Relaxed surfaces of Ti3Pt (Pm-3n)

Miller indices refer to the conventional cell with roughly a = 5.0 Å. A slab's termination, or an adsorbate's site, needn't be the most stable one. Unless it was free, the lattice is the bulk crystal's, which may come from another functional.

A (100) slab (6 Pt and 18 Ti atoms, net moment 2.3 μB), relaxed in r2SCAN with the first 8 atoms held:
24
Lattice="5.0342 0 0 0 5.0342 0 0 0 28.5439" pbc="T T F"
Ti 0 2.517 12.384
Pt 0 0 13.643
Ti 2.517 1.259 13.643
Ti 2.517 3.776 13.643
Ti 0 2.517 14.901
Ti 1.259 0 16.16
Ti 3.776 0 16.16
Pt 2.517 2.517 16.16
Ti 0 2.517 7.361
Pt 0 0 8.604
Ti 2.517 1.272 8.684
Ti 2.517 3.762 8.684
Ti 0 2.517 9.779
Ti 1.257 0 11.146
Ti 3.778 0 11.146
Pt 2.517 2.517 11.125
Ti 0 2.517 17.457
Ti 2.517 1.258 18.639
Ti 2.517 3.776 18.639
Pt 0 0 18.695
Ti 0 2.517 20.097
Pt 2.517 2.517 21.024
Ti 1.329 0 21.088
Ti 3.705 0 21.088

A (100) slab (12 Pt and 36 Ti atoms, net moment 1.1 μB), relaxed in r2SCAN with the first 18 atoms held:
48
Lattice="5.0342 0 0 0 10.0683 0 0 0 29.8025" pbc="T T F"
Ti 2.517 0 12.384
Ti 2.517 5.034 12.384
Pt 0 0 13.643
Ti 1.259 2.517 13.643
Ti 3.776 2.517 13.643
Pt 0 5.034 13.643
Ti 1.259 7.551 13.643
Ti 3.776 7.551 13.643
Ti 2.517 0 14.901
Ti 2.517 5.034 14.901
Ti 0 1.259 16.16
Pt 2.517 2.517 16.16
Ti 0 3.776 16.16
Ti 0 6.293 16.16
Pt 2.517 7.551 16.16
Ti 0 8.81 16.16
Ti 2.517 0 17.418
Ti 2.517 5.034 17.418
Ti 2.517 0 7.421
Pt 0 0 8.625
Ti 1.248 2.463 8.73
Ti 3.786 2.463 8.73
Ti 1.248 7.605 8.73
Ti 3.786 7.605 8.73
Pt 0 5.034 8.783
Ti 2.517 5.034 9.736
Ti 2.517 0 9.836
Pt 2.517 2.516 11.132
Pt 2.517 7.552 11.132
Ti 0 1.252 11.17
Ti 0 3.78 11.163
Ti 0 6.288 11.163
Ti 0 8.816 11.17
Ti 1.255 2.479 18.629
Ti 3.779 2.479 18.629
Pt 0 5.034 18.629
Ti 1.255 7.589 18.629
Ti 3.779 7.589 18.629
Pt 0 0 18.698
Ti 2.517 5.034 19.954
Ti 2.517 0 20.098
Ti 0 3.792 21.037
Ti 0 6.277 21.037
Ti 0 1.344 21.116
Pt 2.517 2.598 21.067
Pt 2.517 7.47 21.067
Ti 0 8.724 21.116
Ti 2.517 5.034 22.375

A (210) slab (20 Pt and 60 Ti atoms, net moment 16.3 μB), relaxed in r2SCAN:
80
Lattice="5.0342 0 0 0 22.5134 0 0 0 25.9567" pbc="T T F"
Pt 0 22.324 7.628
Ti 0 4.506 8.079
Ti 0 15.749 8.101
Ti 2.517 0.627 8.269
Ti 2.517 11.901 8.355
Ti 2.517 6.068 8.528
Ti 2.517 17.355 8.537
Pt 2.517 3.394 8.579
Pt 2.517 14.647 8.597
Ti 1.288 8.919 8.686
Ti 3.746 8.919 8.686
Ti 1.262 20.186 8.677
Ti 3.772 20.186 8.677
Ti 0 2.292 9.068
Ti 0 13.555 9.143
Pt 0 6.69 9.521
Pt 0 17.947 9.541
Ti 0 11.244 10.145
Ti 0 0.008 10.152
Ti 2.517 1.591 10.69
Ti 2.517 7.216 10.722
Pt 2.517 10.119 10.733
Ti 2.517 12.84 10.706
Ti 2.517 18.497 10.738
Pt 2.517 21.393 10.736
Ti 1.257 4.455 10.771
Ti 3.778 4.455 10.771
Ti 1.256 15.728 10.788
Ti 3.778 15.728 10.788
Ti 0 9.023 11.337
Ti 0 20.296 11.348
Pt 0 2.228 11.852
Pt 0 13.476 11.862
Ti 0 6.745 12.387
Ti 0 18.007 12.379
Ti 1.259 0.013 12.98
Ti 3.776 0.013 12.98
Ti 2.517 2.782 12.996
Pt 2.517 5.628 12.978
Ti 2.517 8.474 12.961
Ti 1.259 11.243 12.977
Ti 3.776 11.243 12.977
Ti 2.517 14.023 12.998
Pt 2.517 16.885 12.978
Ti 2.517 19.747 12.959
Ti 0 4.512 13.569
Ti 0 15.763 13.578
Pt 0 9.028 14.105
Pt 0 20.294 14.095
Ti 0 2.234 14.62
Ti 0 13.474 14.609
Pt 2.517 1.138 15.224
Ti 2.517 4.04 15.235
Ti 1.257 6.802 15.186
Ti 3.778 6.802 15.186
Pt 2.517 12.377 15.221
Ti 2.517 15.274 15.219
Ti 1.256 18.042 15.169
Ti 3.778 18.042 15.169
Ti 2.517 9.666 15.267
Ti 2.517 20.93 15.251
Ti 0 0.013 15.812
Ti 0 11.249 15.805
Pt 0 4.567 16.435
Pt 0 15.823 16.416
Ti 0 20.215 16.814
Ti 0 8.964 16.889
Ti 1.288 2.338 17.271
Ti 3.746 2.338 17.271
Ti 1.262 13.584 17.28
Ti 3.772 13.584 17.28
Ti 2.517 5.189 17.429
Pt 2.517 7.862 17.378
Ti 2.517 16.415 17.42
Pt 2.517 19.123 17.36
Ti 2.517 21.869 17.602
Ti 2.517 10.63 17.688
Ti 0 6.751 17.878
Ti 0 18.021 17.856
Pt 0 11.446 18.329

A (111) slab (16 Pt and 48 Ti atoms, net moment 8.5 μB), relaxed in r2SCAN:
64
Lattice="7.1194 0 0 0 12.3311 0 0 0 26.3259" pbc="T T F"
Pt 7.11 -0.001 7.685
Ti 2.694 0.151 8.087
Ti 5.595 2.271 8.099
Ti 6.459 6.51 8.142
Ti 5.966 9.865 8.102
Ti 2.401 3.424 8.196
Ti 1.821 8.578 8.171
Pt 0.008 4.141 8.932
Pt 3.571 10.256 8.965
Ti 4.366 4.619 9.481
Ti 1.801 6.302 9.521
Ti 4.545 7.678 9.525
Ti 5.287 0.145 9.572
Ti 0.954 1.465 9.609
Ti 0.749 10.761 9.637
Pt 3.534 2.057 10.199
Pt 7.114 8.24 10.234
Ti 6.229 2.582 11.011
Ti 1.769 4.159 10.978
Ti 6.189 5.673 10.992
Ti 2.666 8.722 11.015
Ti 5.326 10.307 11.029
Ti 2.652 11.804 11.024
Pt 3.557 6.181 11.682
Pt 7.105 0.009 11.751
Ti 4.439 0.518 12.433
Ti 1.798 2.061 12.431
Ti 4.426 3.573 12.388
Ti 0.863 6.708 12.44
Ti 5.361 8.233 12.443
Ti 0.885 9.756 12.482
Pt 0.001 4.12 13.143
Pt 3.559 10.266 13.183
Ti 2.675 4.63 13.844
Ti 6.24 1.538 13.892
Ti 5.318 6.153 13.883
Ti 2.697 7.679 13.886
Ti 6.253 10.813 13.938
Ti 1.762 12.325 13.895
Pt 3.574 2.047 14.574
Pt 0.002 8.205 14.644
Ti 0.907 2.582 15.302
Ti 5.353 4.079 15.297
Ti 0.894 5.664 15.311
Ti 4.49 8.713 15.334
Ti 1.791 10.227 15.348
Ti 4.45 11.805 15.315
Pt 3.565 6.146 16.092
Pt 0.025 12.33 16.127
Ti 2.606 0.59 16.716
Ti 2.81 3.626 16.689
Ti 5.392 1.911 16.754
Ti 6.134 6.708 16.801
Ti 1.759 8.084 16.805
Ti 6.313 9.768 16.845
Pt 7.108 4.131 17.361
Pt 3.552 10.246 17.394
Ti 1.158 10.963 18.13
Ti 0.865 1.905 18.239
Ti 4.713 4.521 18.224
Ti 1.738 5.809 18.155
Ti 4.22 7.877 18.184
Ti 5.084 12.115 18.227
Pt 3.569 2.056 18.641

A (211) slab (10 Pt and 30 Ti atoms, net moment 0.3 μB), relaxed in r2SCAN:
40
Lattice="7.1194 0 0 0 8.7194 0 0 0 23.9483" pbc="T T F"
Ti 2.128 3.751 7.415
Ti 4.993 8.104 7.416
Ti 1.592 0.557 7.776
Ti 5.527 4.914 7.775
Pt 6.947 2.688 8.047
Pt 0.177 7.043 8.048
Ti 4.236 2.311 8.447
Ti 2.886 6.669 8.447
Ti 6.184 0.689 9.506
Ti 0.939 5.048 9.507
Pt 3.592 0.014 9.885
Ti 1.773 2.055 9.904
Pt 3.531 4.374 9.884
Ti 5.35 6.416 9.905
Ti 6.222 3.613 10.461
Ti 0.897 7.974 10.462
Ti 4.441 2.199 11.491
Ti 2.679 6.56 11.491
Pt 0 1.453 11.974
Ti 1.82 3.632 11.974
Pt 0 5.813 11.974
Ti 5.299 7.993 11.974
Ti 2.678 0.707 12.458
Ti 4.441 5.066 12.457
Ti 6.223 3.652 13.487
Ti 0.897 8.013 13.487
Ti 5.347 0.852 14.044
Ti 1.769 5.21 14.043
Pt 3.528 2.893 14.064
Pt 3.588 7.251 14.065
Ti 0.935 2.217 14.442
Ti 6.181 6.578 14.441
Ti 2.883 0.596 15.501
Ti 4.234 4.957 15.501
Pt 0.172 0.219 15.901
Pt 6.942 4.583 15.901
Ti 5.527 2.35 16.172
Ti 1.592 6.712 16.174
Ti 2.127 3.522 16.532
Ti 4.992 7.875 16.534

A (110) slab (12 Pt and 36 Ti atoms, net moment 2.8 μB), relaxed in r2SCAN:
48
Lattice="5.0342 0 0 0 14.2387 0 0 0 25.3791" pbc="T T F"
Ti 1.257 12.473 7.671
Ti 3.777 12.473 7.671
Ti 0 0.963 8.343
Ti 2.517 2.555 8.343
Ti 0 8.144 8.374
Ti 2.517 9.771 8.364
Pt 2.517 0.082 9.115
Pt 0 10.621 9.135
Pt 0 3.46 9.194
Pt 2.517 7.239 9.22
Ti 2.517 4.465 9.893
Ti 0 6.236 9.921
Ti 2.517 11.505 10.092
Ti 0 13.434 10.081
Ti 1.261 1.822 10.96
Ti 3.773 1.822 10.96
Ti 1.256 8.867 10.978
Ti 3.778 8.867 10.978
Ti 0 4.502 11.753
Ti 2.517 6.193 11.772
Ti 0 11.537 11.799
Ti 2.517 13.357 11.794
Pt 0 0 12.69
Pt 2.517 3.605 12.658
Pt 0 7.119 12.69
Pt 2.517 10.634 12.721
Ti 2.517 0.881 13.585
Ti 0 2.702 13.58
Ti 2.517 8.046 13.607
Ti 0 9.736 13.627
Ti 1.256 5.371 14.401
Ti 3.778 5.371 14.401
Ti 1.261 12.417 14.419
Ti 3.773 12.417 14.419
Ti 0 0.805 15.298
Ti 2.517 2.734 15.287
Ti 0 8.003 15.458
Ti 2.517 9.774 15.486
Pt 0 3.618 16.244
Pt 2.517 7 16.159
Pt 0 10.779 16.185
Pt 2.517 14.157 16.264
Ti 2.517 4.467 17.015
Ti 0 6.095 17.005
Ti 2.517 11.684 17.036
Ti 0 13.276 17.036
Ti 1.257 1.766 17.709
Ti 3.777 1.766 17.709

A (321) slab (16 Pt and 48 Ti atoms, net moment 12.6 μB), relaxed in r2SCAN:
64
Lattice="8.7194 0 0 2.9065 10.875 0 0 0 24.7908" pbc="T T F"
Ti 3.442 1.764 7.447
Ti 8.267 9.851 7.649
Ti 2.329 5.376 7.716
Ti 0.933 0.258 7.797
Pt 1.291 3.006 7.895
Ti 7.854 4.705 7.858
Pt 5.643 3.174 7.99
Ti 6.6 7.692 8.162
Ti 3.471 8.35 8.611
Ti 5.134 5.684 8.844
Ti 9.442 7.255 8.936
Pt 5.849 10.11 8.941
Ti 7.908 1.855 9.012
Pt 10.269 10.102 9.076
Ti 4.965 1.006 9.416
Ti 3.624 3.729 9.588
Ti 9.321 4.504 10.029
Ti 2.13 1.784 10.125
Pt 2.862 6.214 10.338
Ti 6.563 3.484 10.442
Pt 7.273 6.234 10.369
Ti 8.048 8.912 10.371
Ti 5.035 8.003 10.636
Ti 3.677 10.712 10.71
Ti 10.92 8.739 11.341
Ti 6.531 0.571 11.407
Pt 8.693 2.356 11.746
Ti 6.539 10.473 11.695
Pt 4.34 2.324 11.803
Ti 5.115 5.051 11.81
Ti 9.451 6.791 12.032
Ti 2.136 4.103 12.128
Ti 6.584 7.549 12.663
Ti 7.988 4.861 12.759
Ti 3.605 6.6 12.98
Pt 4.379 9.328 12.987
Pt 8.746 9.296 13.045
Ti 2.18 1.179 13.096
Ti 8.002 0.205 13.383
Ti 6.519 2.912 13.45
Ti 5.042 0.94 14.08
Ti 3.684 3.649 14.155
Ti 10.875 8.168 14.349
Ti 9.391 2.74 14.42
Pt 10.166 5.418 14.421
Pt 5.857 5.437 14.453
Ti 6.589 9.868 14.666
Ti 8.117 7.148 14.761
Ti 5.095 7.922 15.202
Ti 3.755 10.646 15.375
Pt 7.17 1.55 15.715
Pt 2.871 1.541 15.849
Ti 9.531 9.797 15.779
Ti 7.997 4.397 15.855
Ti 3.585 5.967 15.947
Ti 5.249 3.302 16.18
Ti 2.12 3.96 16.629
Pt 3.077 8.478 16.8
Ti 9.585 6.946 16.933
Pt 7.428 8.646 16.895
Ti 4.88 0.518 16.993
Ti 9.172 1.801 17.142
Ti 6.39 6.276 17.075
Ti 5.277 9.888 17.344

A (310) slab (14 Pt and 42 Ti atoms, net moment 3.7 μB), relaxed in r2SCAN with the first 20 atoms held:
56
Lattice="5.0342 0 0 0 15.9194 0 0 0 25.4456" pbc="T T F"
Ti 2.517 6.766 10.932
Ti 0 10.746 10.932
Pt 0 1.592 11.33
Pt 2.517 9.552 11.33
Ti 0 8.358 11.728
Ti 2.517 12.338 11.728
Ti 1.259 15.123 12.126
Ti 3.776 15.123 12.126
Ti 2.517 1.99 12.524
Ti 0 5.97 12.524
Pt 2.517 4.776 12.922
Pt 0 12.736 12.922
Ti 0 3.582 13.32
Ti 2.517 7.562 13.32
Ti 1.259 10.348 13.718
Ti 3.776 10.348 13.718
Ti 0 1.194 14.116
Ti 2.517 13.133 14.116
Pt 2.517 0 14.514
Pt 0 7.96 14.514
Ti 1.24 13.561 7.575
Ti 3.794 13.561 7.575
Ti 2.517 0.431 7.651
Ti 0 4.384 7.937
Pt 2.517 3.209 8.264
Pt 0 11.176 8.314
Ti 0 2.05 8.627
Ti 2.517 5.911 8.602
Ti 1.237 8.73 9.043
Ti 3.797 8.73 9.043
Ti 2.517 11.455 9.202
Ti 0 15.56 9.343
Pt 0 6.358 9.651
Pt 2.517 14.329 9.784
Ti 2.517 1.131 10.091
Ti 0 13.142 10.218
Ti 1.254 3.983 10.58
Ti 3.78 3.983 10.58
Ti 2.517 2.823 14.922
Ti 0 14.689 14.899
Ti 1.254 5.564 15.263
Ti 3.78 5.564 15.263
Ti 2.517 8.364 15.744
Ti 0 12.267 15.688
Pt 2.517 11.122 16.11
Pt 0 3.205 16.182
Ti 0 9.916 16.415
Ti 2.517 13.796 16.644
Ti 1.259 0.851 16.741
Ti 3.775 0.851 16.741
Ti 0 7.497 17.199
Ti 2.517 3.638 17.267
Pt 0 14.515 17.44
Pt 2.517 6.354 17.564
Ti 0 5.176 17.918
Ti 2.517 9.163 18.019

A (221) slab (14 Pt and 42 Ti atoms, net moment 5.4 μB), relaxed in r2SCAN with the first 20 atoms held:
56
Lattice="7.1194 0 0 3.5597 10.6791 0 0 0 26.0268" pbc="T T F"
Ti 0.89 0.297 11.126
Ti 2.67 5.636 11.126
Pt 3.56 8.306 11.126
Ti 5.34 4.153 11.545
Pt 3.56 0 11.965
Ti 2.67 2.67 11.965
Ti 8.009 8.009 11.965
Ti 5.34 6.526 12.384
Pt 7.119 2.373 12.804
Ti 8.009 5.043 12.804
Ti 9.789 10.382 12.804
Ti 5.34 8.899 13.223
Ti 4.45 2.076 13.643
Pt 3.56 4.746 13.643
Ti 2.67 7.416 13.643
Ti 1.78 0.593 14.062
Ti 6.229 4.45 14.482
Pt 7.119 7.119 14.482
Ti 8.009 9.789 14.482
Ti 1.78 2.966 14.901
Ti 1.634 2.655 7.581
Ti 4.758 1.27 7.829
Ti 6.429 6.958 7.793
Pt 7.11 9.528 8.03
Ti 1.802 5.156 8.312
Ti 4.388 9.432 8.474
Ti 6.002 3.934 8.574
Pt 7.088 1.207 8.774
Ti 8.852 7.669 9.124
Pt 3.549 3.531 9.417
Ti 2.755 0.935 9.48
Ti 4.489 6.328 9.462
Ti 8.9 10.011 9.976
Ti 7.916 3.307 10.31
Pt 7.105 5.926 10.275
Ti 6.139 8.634 10.308
Ti 5.328 1.771 10.72
Ti 6.28 1.49 15.342
Ti 4.497 6.805 15.31
Pt 3.597 9.483 15.333
Ti 1.799 5.37 15.701
Ti 4.381 3.788 16.135
Pt 3.587 1.188 16.166
Ti 6.164 9.131 16.163
Ti 8.912 7.773 16.486
Pt 7.196 3.584 16.95
Ti 0.986 0.777 17.023
Ti 6.316 6.06 17.06
Ti 8.96 10.188 17.32
Pt 3.602 5.813 17.641
Ti 2.441 3.202 17.868
Ti 4.44 8.333 17.961
Ti 5.477 2.15 18.106
Pt 7.15 8.261 18.395
Ti 3.047 0.184 18.611
Ti 8.38 5.862 18.582
